Relaxed structures from a DFT study of an adlayer of EtCp on Ni/Si-terminated NiSi(010) (axes b < a < c)

They can include metastable forms and reference structures, such as a clean host or a free molecule. Learned potentials proposed many of the starting structures, and made any amorphous part.

A slab (C35H45Ni60Si60), relaxed in rev-vdW-DF2 with the first 48 atoms held:
200
Lattice="15.2252 0 0 -4.7476 11.3801 0 0 0 27.5" pbc="T T F"
Ni 6.304 1.151 6
Ni 13.917 1.151 6
Ni 0.941 2.584 6
Ni 8.554 2.584 6
Si 3.21 2.788 6
Si 10.822 2.788 6
Si -1.292 3.429 6
Si 6.32 3.429 6
Ni 2.184 4.944 6
Ni 9.797 4.944 6
Ni 4.434 6.378 6
Ni 12.046 6.378 6
Si -0.91 6.582 6
Si 6.702 6.582 6
Si 2.2 7.222 6
Si 9.813 7.222 6
Ni -1.936 8.738 6
Ni 5.677 8.738 6
Ni 0.314 10.171 6
Ni 7.926 10.171 6
Si 2.582 10.375 6
Si 10.195 10.375 6
Si -1.92 11.015 6
Si 5.693 11.015 6
Si 4.785 0.365 7.682
Si 12.397 0.365 7.682
Si 0.283 1.005 7.682
Si 7.895 1.005 7.682
Ni 2.552 1.209 7.682
Ni 10.164 1.209 7.682
Ni 4.801 2.643 7.682
Ni 12.414 2.643 7.682
Si 0.665 4.158 7.682
Si 8.277 4.158 7.682
Si 3.775 4.798 7.682
Si 11.388 4.798 7.682
Ni -1.569 5.003 7.682
Ni 6.044 5.003 7.682
Ni 0.681 6.436 7.682
Ni 8.294 6.436 7.682
Si 4.157 7.952 7.682
Si 11.77 7.952 7.682
Si -0.345 8.592 7.682
Si 7.268 8.592 7.682
Ni 1.924 8.796 7.682
Ni 9.537 8.796 7.682
Ni -3.439 10.229 7.682
Ni 4.174 10.229 7.682
Ni 13.896 1.16 9.332
Si 3.148 2.816 9.289
Si 10.79 2.789 9.324
Si -1.275 3.449 9.345
Si 6.343 3.44 9.344
Si -0.952 6.579 9.317
Si 6.685 6.579 9.336
Si 2.247 7.226 9.338
Si 9.814 7.203 9.316
Si 2.551 10.385 9.315
Si 10.175 10.403 9.331
Si -1.908 11 9.325
Si 5.729 11.017 9.342
Ni 6.299 1.137 9.386
Ni 0.902 2.588 9.374
Ni 8.531 2.569 9.405
Ni 2.179 4.944 9.388
Ni 9.793 4.927 9.353
Ni 4.43 6.363 9.398
Ni 12.017 6.358 9.391
Ni -1.941 8.728 9.377
Ni 5.681 8.72 9.39
Ni 0.303 10.169 9.378
Ni 7.906 10.162 9.371
Ni 4.761 2.642 10.89
Ni 12.431 2.647 10.934
Ni 0.698 6.467 10.927
Ni 4.187 10.247 10.924
Si 12.399 0.406 11.037
Si 0.255 0.969 11.034
Ni 2.534 1.204 10.965
Ni 10.192 1.184 11.037
Si 0.622 4.23 11.036
Si 8.343 4.241 11.042
Ni 8.31 6.461 10.982
Si 11.69 8.028 10.97
Si -0.286 8.53 11.014
Ni 1.974 8.786 11.025
Ni 9.508 8.806 10.967
Ni -3.444 10.275 11.007
Si 4.741 0.399 11.056
Si 7.881 0.919 11.111
Si 11.386 4.716 11.086
Si 3.789 4.758 11.097
Ni -1.561 5.01 11.053
Ni 6.071 5.018 11.087
Si 4.15 7.99 11.066
Si 7.256 8.545 11.097
Si 6.439 3.219 12.35
Ni 8.584 2.563 12.435
Ni 12.008 6.42 12.409
Ni -1.971 8.71 12.432
Ni 0.824 2.591 12.453
Ni 4.376 6.375 12.548
Ni 0.287 10.114 12.467
Ni 7.863 10.176 12.51
Si 3.092 2.779 12.583
Ni 2.124 4.89 12.629
Si -0.942 6.628 12.648
Si 9.854 7.192 12.599
Si 2.553 10.376 12.638
Si 10.123 10.404 12.595
Ni 13.884 1.075 12.675
Si 10.847 2.762 12.656
Si -1.334 3.377 12.692
Ni 9.79 4.853 12.743
Si 6.671 6.636 12.699
Si 2.171 7.173 12.691
Ni 5.623 8.676 12.67
Si -1.847 10.978 12.661
Si 5.663 10.956 12.689
Ni 6.166 1.071 12.754
C 3.633 1.933 14.213
C 0.11 6.43 14.245
C 3.608 10.183 14.225
C 11.871 2.554 14.27
C 8.449 5.025 14.348
C 7.769 6.377 14.275
C 2.933 0.55 14.364
H 8.995 0.972 14.426
C 12.779 1.327 14.428
C 12.939 3.663 14.432
C 1.048 5.221 14.439
C 8.98 7.329 14.412
C 1.164 7.554 14.393
C 4.642 11.324 14.385
C 5.095 1.638 14.519
H 7.851 4.127 14.509
H 12.578 4.693 14.548
H 0.783 8.585 14.46
C 4.551 8.987 14.457
H 12.288 0.366 14.605
H 0.583 4.245 14.595
H 4.077 8.018 14.632
H 1.884 0.645 14.697
H 8.789 8.373 14.687
H 11.999 7.16 14.838
H 5.653 2.493 14.931
H 3.243 2.566 15.03
C 9.705 5.199 15.004
H 11.178 2.592 15.146
H -0.58 6.498 15.122
C 10.002 6.565 15.136
H 2.909 10.23 15.085
H 7.112 6.485 15.161
C -0.914 11.226 15.324
C 5.046 0.471 15.415
C 13.78 1.733 15.419
H 10.304 4.404 15.446
C 13.825 3.104 15.474
C 1.996 5.673 15.467
C 2.009 7.044 15.488
H 10.861 9.243 15.543
C 5.441 9.471 15.529
C 5.452 10.841 15.516
H 15.168 0.126 15.568
H 3.669 4.376 15.726
C 11.271 7.11 15.688
H -1.192 10.314 15.859
H 7.089 0.494 16.064
H -0.737 3.691 16.108
H 2.633 7.663 16.132
H 7.16 8.307 16.055
H 10.782 0.098 16.184
C 14.589 0.784 16.244
H 5.157 6.739 16.201
H 1.597 3.003 16.3
C 2.848 4.799 16.337
C 11.163 8.504 16.302
C 6.1 0.199 16.446
H 11.696 6.386 16.404
C 6.209 8.632 16.509
H 8.343 10.609 16.573
H -3.091 8.824 16.709
H 1.397 10.504 16.689
H 0.094 1.349 16.846
C 2.086 3.665 17.03
C 5.455 7.406 17.025
H 3.336 5.43 17.097
H 10.424 8.526 17.116
C 8.978 11.287 17.16
H 6.495 9.274 17.358
H 5.759 2.076 17.515
H 2.764 3.046 17.637
H 4.539 7.704 17.559
C 5.815 0.998 17.73
H 1.304 4.069 17.692
H 6.079 6.825 17.72
H 13.069 0.528 17.79
H 9.605 10.673 17.823
H 4.856 0.694 18.175
H 6.61 0.841 18.474

A slab (C35H45Ni60Si60), relaxed in rev-vdW-DF2 with the first 48 atoms held:
200
Lattice="15.2252 0 0 -4.7476 11.3801 0 0 0 27.5" pbc="T T F"
Ni 6.304 1.151 6
Ni 13.917 1.151 6
Ni 0.941 2.584 6
Ni 8.554 2.584 6
Si 3.21 2.788 6
Si 10.822 2.788 6
Si -1.292 3.429 6
Si 6.32 3.429 6
Ni 2.184 4.944 6
Ni 9.797 4.944 6
Ni 4.434 6.378 6
Ni 12.046 6.378 6
Si -0.91 6.582 6
Si 6.702 6.582 6
Si 2.2 7.222 6
Si 9.813 7.222 6
Ni -1.936 8.738 6
Ni 5.677 8.738 6
Ni 0.314 10.171 6
Ni 7.926 10.171 6
Si 2.582 10.375 6
Si 10.195 10.375 6
Si -1.92 11.015 6
Si 5.693 11.015 6
Si 4.785 0.365 7.682
Si 12.397 0.365 7.682
Si 0.283 1.005 7.682
Si 7.895 1.005 7.682
Ni 2.552 1.209 7.682
Ni 10.164 1.209 7.682
Ni 4.801 2.643 7.682
Ni 12.414 2.643 7.682
Si 0.665 4.158 7.682
Si 8.277 4.158 7.682
Si 3.775 4.798 7.682
Si 11.388 4.798 7.682
Ni -1.569 5.003 7.682
Ni 6.044 5.003 7.682
Ni 0.681 6.436 7.682
Ni 8.294 6.436 7.682
Si 4.157 7.952 7.682
Si 11.77 7.952 7.682
Si -0.345 8.592 7.682
Si 7.268 8.592 7.682
Ni 1.924 8.796 7.682
Ni 9.537 8.796 7.682
Ni -3.439 10.229 7.682
Ni 4.174 10.229 7.682
Si 3.153 2.805 9.298
Si 10.798 2.787 9.327
Si -1.267 3.442 9.349
Si 6.34 3.394 9.3
Si -0.94 6.58 9.319
Si 6.675 6.617 9.319
Si 2.242 7.232 9.339
Si 9.828 7.215 9.331
Ni 5.656 8.753 9.338
Si 2.557 10.378 9.324
Si 10.175 10.398 9.329
Si -1.899 10.994 9.331
Ni 6.303 1.115 9.391
Ni 13.908 1.147 9.39
Ni 0.904 2.574 9.384
Ni 8.543 2.554 9.375
Ni 2.175 4.942 9.378
Ni 9.807 4.94 9.371
Ni 4.414 6.371 9.371
Ni 12.036 6.371 9.362
Ni -1.942 8.717 9.404
Ni 0.302 10.157 9.392
Ni 7.901 10.181 9.377
Si 5.712 11.043 9.355
Ni 4.78 2.655 10.9
Ni 12.432 2.679 10.95
Si 8.248 4.223 10.944
Ni 6.019 5.001 10.939
Ni 0.709 6.457 10.923
Ni 4.184 10.249 10.944
Ni 2.543 1.193 10.972
Si 0.648 4.214 11.043
Si 11.46 4.782 11.048
Ni 8.266 6.467 10.983
Si 11.709 7.991 11.032
Si 7.241 8.56 11.033
Ni 1.98 8.782 11.035
Ni 9.52 8.811 10.971
Ni -3.442 10.254 10.999
Si 4.757 0.414 11.062
Si 12.37 0.432 11.053
Si 0.276 0.913 11.089
Si 7.891 0.958 11.135
Ni 10.185 1.221 11.073
Si 3.76 4.744 11.071
Ni -1.52 5.004 11.069
Si 4.173 7.988 11.055
Si -0.309 8.52 11.068
Si 6.435 3.352 12.445
Ni 9.764 4.938 12.445
Ni 0.839 2.564 12.455
Ni 8.56 2.65 12.451
Ni 4.391 6.338 12.513
Ni 12.02 6.386 12.528
Ni 0.328 10.13 12.454
Ni 7.834 10.164 12.472
Si 3.1 2.779 12.57
Si -0.913 6.616 12.646
Si 6.648 6.582 12.62
Si 9.814 7.2 12.602
Ni -2.02 8.703 12.593
Si 2.561 10.412 12.649
Ni 13.864 1.042 12.683
Ni 6.188 1.153 12.73
Si 10.812 2.881 12.653
Si -1.298 3.345 12.711
Ni 2.129 4.873 12.65
Si 2.189 7.16 12.673
Ni 5.655 8.652 12.677
Si 10.117 10.308 12.684
Si 5.657 10.95 12.697
Si -1.788 10.971 12.667
C 3.65 1.97 14.204
C 11.847 2.662 14.243
C 0.147 6.432 14.245
C 3.606 10.166 14.239
C 10.709 9.338 14.268
C 3.031 0.552 14.381
C 12.637 1.356 14.392
C 13.019 3.656 14.447
C 1.203 7.552 14.384
C 9.88 8.028 14.364
H 0.826 8.585 14.443
C -3.066 8.861 14.39
C 4.514 8.935 14.388
C 4.674 11.266 14.429
H 12.071 0.43 14.498
H 9.067 0.922 14.532
C 5.129 1.773 14.493
C 1.069 5.215 14.453
H 4.023 7.971 14.54
H 0.588 4.25 14.634
H 12.751 4.71 14.594
H 1.988 0.605 14.746
H 10.059 5.094 14.813
H 8.864 8.173 14.76
H 5.637 2.667 14.883
H -2.404 9.553 14.915
H 3.23 2.593 15.013
C 12.059 7.543 15.03
H 11.156 2.765 15.115
H -0.524 6.506 15.13
C 10.769 7.08 15.106
H 2.914 10.189 15.105
H 10.483 9.955 15.157
C -0.754 11.306 15.343
C 5.169 0.621 15.403
C 5.494 9.327 15.406
C 13.568 1.64 15.484
C 13.794 2.994 15.531
C 2.025 5.675 15.472
H -2.314 7.027 15.475
C 2.046 7.046 15.481
H 7.054 7.905 15.468
C 5.531 10.695 15.487
C 10.312 5.774 15.667
H 3.698 4.381 15.763
H -0.959 10.411 15.936
H 9.182 10.98 15.945
H 7.236 0.666 15.969
H 8.192 6.155 15.988
H 5.075 6.617 16.139
H 2.671 7.665 16.125
H 6.182 11.27 16.147
H -0.77 3.517 16.221
H 11.15 5.292 16.198
C 6.35 8.377 16.179
H 1.602 3.032 16.323
C 6.258 0.431 16.415
C 2.87 4.81 16.359
C 13.962 0.573 16.462
H 0.908 0.778 16.497
C 9.077 5.857 16.567
H 1.544 10.763 16.757
C 5.572 7.261 16.879
H 6.961 8.942 16.903
H 8.862 4.874 17.012
C 2.098 3.687 17.052
H 3.349 5.45 17.116
H 13.145 0.513 17.209
C 0.061 0.747 17.197
H 6.011 2.411 17.315
H 9.217 6.583 17.383
H 6.242 6.627 17.478
H 4.802 7.674 17.549
C 6.039 1.355 17.626
H 2.766 3.061 17.662
H 1.318 4.101 17.711
H 0.077 1.679 17.78
H -4.517 11.293 17.895
H 5.087 1.125 18.126
H 6.853 1.239 18.357

A slab (C35H45Ni60Si60), relaxed in rev-vdW-DF2 with the first 48 atoms held:
200
Lattice="15.2252 0 0 -4.7476 11.3801 0 0 0 27.5" pbc="T T F"
Ni 6.304 1.151 6
Ni 13.917 1.151 6
Ni 0.941 2.584 6
Ni 8.554 2.584 6
Si 3.21 2.788 6
Si 10.822 2.788 6
Si -1.292 3.429 6
Si 6.32 3.429 6
Ni 2.184 4.944 6
Ni 9.797 4.944 6
Ni 4.434 6.378 6
Ni 12.046 6.378 6
Si -0.91 6.582 6
Si 6.702 6.582 6
Si 2.2 7.222 6
Si 9.813 7.222 6
Ni -1.936 8.738 6
Ni 5.677 8.738 6
Ni 0.314 10.171 6
Ni 7.926 10.171 6
Si 2.582 10.375 6
Si 10.195 10.375 6
Si -1.92 11.015 6
Si 5.693 11.015 6
Si 4.785 0.365 7.682
Si 12.397 0.365 7.682
Si 0.283 1.005 7.682
Si 7.895 1.005 7.682
Ni 2.552 1.209 7.682
Ni 10.164 1.209 7.682
Ni 4.801 2.643 7.682
Ni 12.414 2.643 7.682
Si 0.665 4.158 7.682
Si 8.277 4.158 7.682
Si 3.775 4.798 7.682
Si 11.388 4.798 7.682
Ni -1.569 5.003 7.682
Ni 6.044 5.003 7.682
Ni 0.681 6.436 7.682
Ni 8.294 6.436 7.682
Si 4.157 7.952 7.682
Si 11.77 7.952 7.682
Si -0.345 8.592 7.682
Si 7.268 8.592 7.682
Ni 1.924 8.796 7.682
Ni 9.537 8.796 7.682
Ni -3.439 10.229 7.682
Ni 4.174 10.229 7.682
Si 3.149 2.805 9.288
Si 10.795 2.803 9.321
Si -1.278 3.429 9.346
Si 6.385 3.43 9.315
Ni 2.16 4.945 9.335
Si -0.949 6.579 9.325
Si 6.668 6.609 9.304
Si 2.207 7.233 9.334
Si 9.838 7.209 9.341
Si 2.555 10.385 9.333
Si 10.168 10.386 9.322
Si -1.896 10.986 9.314
Ni 6.318 1.143 9.35
Ni 13.914 1.136 9.409
Ni 0.901 2.567 9.379
Ni 8.551 2.575 9.358
Ni 9.786 4.919 9.404
Ni 4.409 6.383 9.38
Ni 12.019 6.352 9.405
Ni -1.943 8.706 9.372
Ni 5.666 8.747 9.389
Ni 0.299 10.145 9.386
Ni 7.902 10.184 9.393
Si 5.689 11.039 9.364
Ni 4.828 2.627 10.843
Ni 12.406 2.68 10.947
Ni 0.698 6.434 10.934
Ni 8.287 6.424 10.938
Ni -3.409 10.234 10.943
Si 4.756 0.398 10.987
Ni 2.565 1.198 10.968
Si 0.646 4.197 11.038
Si 3.781 4.749 10.99
Ni -1.563 4.985 11.046
Ni 6.06 5.021 10.974
Si 4.064 8.014 11.013
Si 7.34 8.528 11.013
Ni 1.9 8.789 11.049
Ni 9.577 8.801 11.024
Ni 4.134 10.296 10.995
Si 12.335 0.434 11.069
Si 0.298 0.936 11.095
Si 7.902 1.055 11.09
Ni 10.17 1.259 11.066
Si 8.257 4.134 11.11
Si 11.365 4.751 11.131
Si 11.762 7.997 11.062
Si -0.352 8.511 11.084
Ni 4.394 6.365 12.45
Ni 5.646 8.7 12.393
Ni 0.961 2.567 12.473
Ni 11.983 6.389 12.524
Ni 0.244 10.205 12.473
Ni 7.828 10.157 12.493
Ni 13.851 1.055 12.647
Si 3.261 2.806 12.561
Si -1.25 3.329 12.638
Si 6.164 3.469 12.597
Ni 2.194 4.837 12.61
Si 6.658 6.639 12.644
Si 2.522 10.376 12.635
Si 10.138 10.388 12.637
Si -1.921 10.982 12.627
Ni 6.213 1.166 12.65
Si 10.751 2.849 12.711
Ni 9.69 4.904 12.717
Si -0.927 6.542 12.653
Si 2.211 7.135 12.674
Si 9.754 7.171 12.663
Ni -1.945 8.639 12.692
Si 5.609 10.955 12.693
Ni 8.428 2.589 12.799
C 11.943 2.676 14.212
C 0.15 6.248 14.237
C -4.016 10.092 14.218
C 9.393 0.13 14.317
C 1.036 4.998 14.335
C 7.684 6.524 14.252
C 8.76 7.631 14.35
C -3.215 8.795 14.288
C 12.766 1.397 14.43
C 13.066 3.724 14.353
H 12.733 4.772 14.435
C 1.236 7.331 14.409
H 8.391 8.671 14.358
C 3.238 10.828 14.37
C -2.879 11.128 14.392
C 6.968 0.592 14.463
C 9.097 1.6 14.537
H 0.541 4.04 14.508
C 8.588 5.314 14.529
H 11.489 7.859 14.49
H 12.196 0.479 14.61
H 1.589 0.78 14.638
H 0.872 8.352 14.573
C 7.712 1.813 14.686
H 8.077 4.375 14.752
H 6.062 0.409 15.044
C -2.025 9.073 15.047
H 9.775 2.22 15.115
H 11.339 2.815 15.131
H -0.521 6.28 15.131
H 6.98 6.658 15.107
H 10.536 10.136 15.101
H 7.267 2.67 15.196
H 3.67 3.894 15.213
C -1.876 10.447 15.225
H 5.265 11.135 15.153
C 2.113 5.349 15.257
C 2.185 6.717 15.358
H 3.893 9.051 15.373
C 13.691 1.796 15.507
C 13.832 3.158 15.488
C 9.56 7.174 15.504
H -1.39 8.318 15.515
H 2.162 9.373 15.544
C 3.15 9.852 15.542
C 9.504 5.808 15.572
H 4.051 0.759 15.773
H 2.949 7.249 15.923
C 3.014 4.384 15.961
H 0.026 0.458 16.131
H 1.67 2.665 16.068
H 10.594 4.054 16.08
H 10.156 7.826 16.143
H 8.4 10.446 16.127
C -0.906 11.117 16.134
H -0.775 3.74 16.173
H 0.047 10.56 16.151
C 14.311 0.88 16.523
H 3.679 4.949 16.635
C 10.196 4.948 16.583
C 2.264 3.302 16.742
H 12.098 6.006 16.656
C 3.369 10.49 16.919
H 4.366 10.944 17.02
C 8.649 11.115 16.967
H 2.624 11.278 17.116
H 2.969 2.656 17.285
H 9.439 4.564 17.294
C 11.327 5.632 17.349
H 12.449 0.121 17.376
H 14.603 1.487 17.397
H 1.575 3.748 17.477
H 2.317 0.32 17.595
C -1.462 11.18 17.57
H 3.268 9.732 17.709
H 9.132 10.504 17.744
H 10.96 6.487 17.937
H 11.81 4.928 18.043
H -1.61 10.166 17.969
H 3.982 0.335 18.233

A slab (C42H54Ni60Si60), relaxed in rev-vdW-DF2 with the first 48 atoms held:
216
Lattice="15.2252 0 0 -4.7476 11.3801 0 0 0 27.5" pbc="T T F"
Ni 6.304 1.151 6
Ni 13.917 1.151 6
Ni 0.941 2.584 6
Ni 8.554 2.584 6
Si 3.21 2.788 6
Si 10.822 2.788 6
Si -1.292 3.429 6
Si 6.32 3.429 6
Ni 2.184 4.944 6
Ni 9.797 4.944 6
Ni 4.434 6.378 6
Ni 12.046 6.378 6
Si -0.91 6.582 6
Si 6.702 6.582 6
Si 2.2 7.222 6
Si 9.813 7.222 6
Ni -1.936 8.738 6
Ni 5.677 8.738 6
Ni 0.314 10.171 6
Ni 7.926 10.171 6
Si 2.582 10.375 6
Si 10.195 10.375 6
Si -1.92 11.015 6
Si 5.693 11.015 6
Si 4.785 0.365 7.682
Si 12.397 0.365 7.682
Si 0.283 1.005 7.682
Si 7.895 1.005 7.682
Ni 2.552 1.209 7.682
Ni 10.164 1.209 7.682
Ni 4.801 2.643 7.682
Ni 12.414 2.643 7.682
Si 0.665 4.158 7.682
Si 8.277 4.158 7.682
Si 3.775 4.798 7.682
Si 11.388 4.798 7.682
Ni -1.569 5.003 7.682
Ni 6.044 5.003 7.682
Ni 0.681 6.436 7.682
Ni 8.294 6.436 7.682
Si 4.157 7.952 7.682
Si 11.77 7.952 7.682
Si -0.345 8.592 7.682
Si 7.268 8.592 7.682
Ni 1.924 8.796 7.682
Ni 9.537 8.796 7.682
Ni -3.439 10.229 7.682
Ni 4.174 10.229 7.682
Si 3.168 2.822 9.303
Si 10.8 2.79 9.323
Si 6.338 3.378 9.296
Si -0.932 6.58 9.326
Si 6.656 6.616 9.299
Si 9.837 7.17 9.292
Si 2.557 10.38 9.321
Si 10.15 10.412 9.297
Si -1.895 10.967 9.294
Ni 6.314 1.114 9.4
Ni 13.904 1.164 9.38
Ni 0.901 2.597 9.383
Ni 8.545 2.555 9.377
Si -1.27 3.47 9.362
Ni 9.808 4.906 9.399
Ni 2.172 4.955 9.379
Ni 12.041 6.346 9.377
Ni 4.391 6.389 9.38
Si 2.219 7.259 9.359
Ni -1.924 8.699 9.397
Ni 5.663 8.751 9.379
Ni 0.305 10.142 9.376
Ni 7.885 10.185 9.379
Si 5.712 11.057 9.361
Ni 2.542 1.183 10.908
Ni 4.785 2.618 10.941
Ni 12.438 2.697 10.942
Ni 6.029 4.979 10.905
Ni 8.28 6.415 10.928
Ni 0.7 6.484 10.946
Ni 9.528 8.772 10.898
Ni -3.45 10.204 10.924
Ni 4.189 10.282 10.94
Si 4.717 0.374 10.995
Si 0.288 0.908 11.045
Si 8.202 4.169 10.989
Si 11.704 7.96 10.991
Si 7.278 8.499 11.038
Si 12.373 0.451 11.055
Ni 10.181 1.265 11.105
Si 0.652 4.241 11.063
Si 3.777 4.705 11.051
Ni -1.549 5.043 11.117
Si 4.134 8.037 11.053
Si -0.294 8.619 11.149
Ni 1.938 8.846 11.095
Si 7.942 1.036 11.157
Si 11.439 4.836 11.151
Ni 0.9 2.546 12.414
Ni 4.385 6.352 12.415
Ni 7.877 10.139 12.412
Ni 6.253 1.101 12.578
Si 3.182 2.644 12.623
Si 6.206 3.384 12.585
Ni 9.735 4.915 12.556
Si 6.678 6.445 12.609
Si 9.698 7.188 12.581
Ni 5.685 8.597 12.644
Ni -1.98 8.689 12.566
Si 10.173 10.231 12.603
Si -2.04 10.969 12.584
Ni 13.913 0.996 12.658
Ni 8.471 2.781 12.704
Si 10.83 2.866 12.65
Si -1.247 3.304 12.68
Ni 2.19 4.802 12.671
Si -0.893 6.618 12.675
Ni 11.967 6.571 12.709
Si 2.223 7.116 12.663
Ni 0.226 10.363 12.71
Si 2.594 10.408 12.67
Si 5.703 10.902 12.66
C 10.648 9.137 14.139
C 3.616 1.543 14.167
C 11.908 2.626 14.208
C 7.13 5.351 14.151
C 0.191 6.407 14.243
C 3.681 10.166 14.234
C 2.501 0.479 14.332
C 4.848 0.624 14.294
C 12.691 1.313 14.342
C 6.013 4.295 14.319
C 8.357 4.426 14.285
C 9.518 8.098 14.322
C -3.361 8.198 14.267
C 13.081 3.611 14.412
H 4.994 4.698 14.443
C 1.077 5.159 14.434
C 1.28 7.491 14.374
H 0.921 8.527 14.432
C 4.579 8.923 14.403
C 4.764 11.255 14.383
H 12.117 0.392 14.454
H 1.476 0.865 14.472
H 9.147 0.909 14.454
H 5.812 1.144 14.525
H 9.323 4.94 14.52
H 8.507 8.516 14.452
H -2.391 8.707 14.504
H 0.566 4.21 14.616
H 12.801 4.663 14.553
H 4.079 7.966 14.567
H 10.679 9.788 15.039
H 3.612 2.189 15.072
H 11.256 2.735 15.102
H 7.128 5.997 15.055
H -0.458 6.509 15.139
H 3.031 10.247 15.132
C 7.933 3.47 15.349
C 11.435 7.255 15.344
C 13.623 1.59 15.439
C 6.566 3.433 15.39
C 10.068 7.233 15.392
C 5.54 9.338 15.438
C -1.681 10.991 15.393
C -0.315 11.043 15.355
C 13.847 2.942 15.501
C 2.046 5.585 15.455
C 2.113 6.955 15.468
C 5.595 10.707 15.475
H 3.632 4.187 15.744
H 7.115 7.927 15.692
H 9.681 2.313 15.804
H -2.033 6.118 15.813
H 1.446 9.909 15.819
H 9.471 10.964 15.801
H 5.966 2.828 16.07
H 9.464 6.637 16.077
H 2.756 7.55 16.117
H -2.275 10.376 16.07
H 6.231 11.292 16.14
H -0.722 3.459 16.2
C 8.852 2.806 16.332
H 1.542 2.938 16.272
C 2.843 4.677 16.341
C 12.35 6.596 16.333
H 5.045 6.67 16.274
C 6.345 8.421 16.307
C 0.608 10.391 16.342
C 14.029 0.5 16.385
H 7.75 0.963 16.677
H 11.264 4.74 16.656
H -0.473 8.535 16.685
H 0.908 0.918 16.781
H 9.333 3.598 16.936
H -2.412 7.391 16.947
H 1.075 11.19 16.948
H 13.131 0.253 16.986
C 2.016 3.588 17.02
C 5.527 7.333 17.008
H 6.893 9.026 17.049
H 3.367 5.285 17.096
C 11.686 5.569 17.245
C -0.033 0.778 17.329
C 8.184 1.792 17.256
C -0.051 9.37 17.265
H 1.22 4.023 17.645
H 6.169 6.708 17.647
H 4.738 7.772 17.639
H 2.645 2.952 17.662
H 10.876 6.015 17.841
H -0.21 1.682 17.931
H 7.383 2.252 17.854
H 12.421 5.141 17.942
H -0.861 9.821 17.858
H 8.919 1.361 17.951
H 0.686 8.949 17.963
H -4.641 11.316 18.025
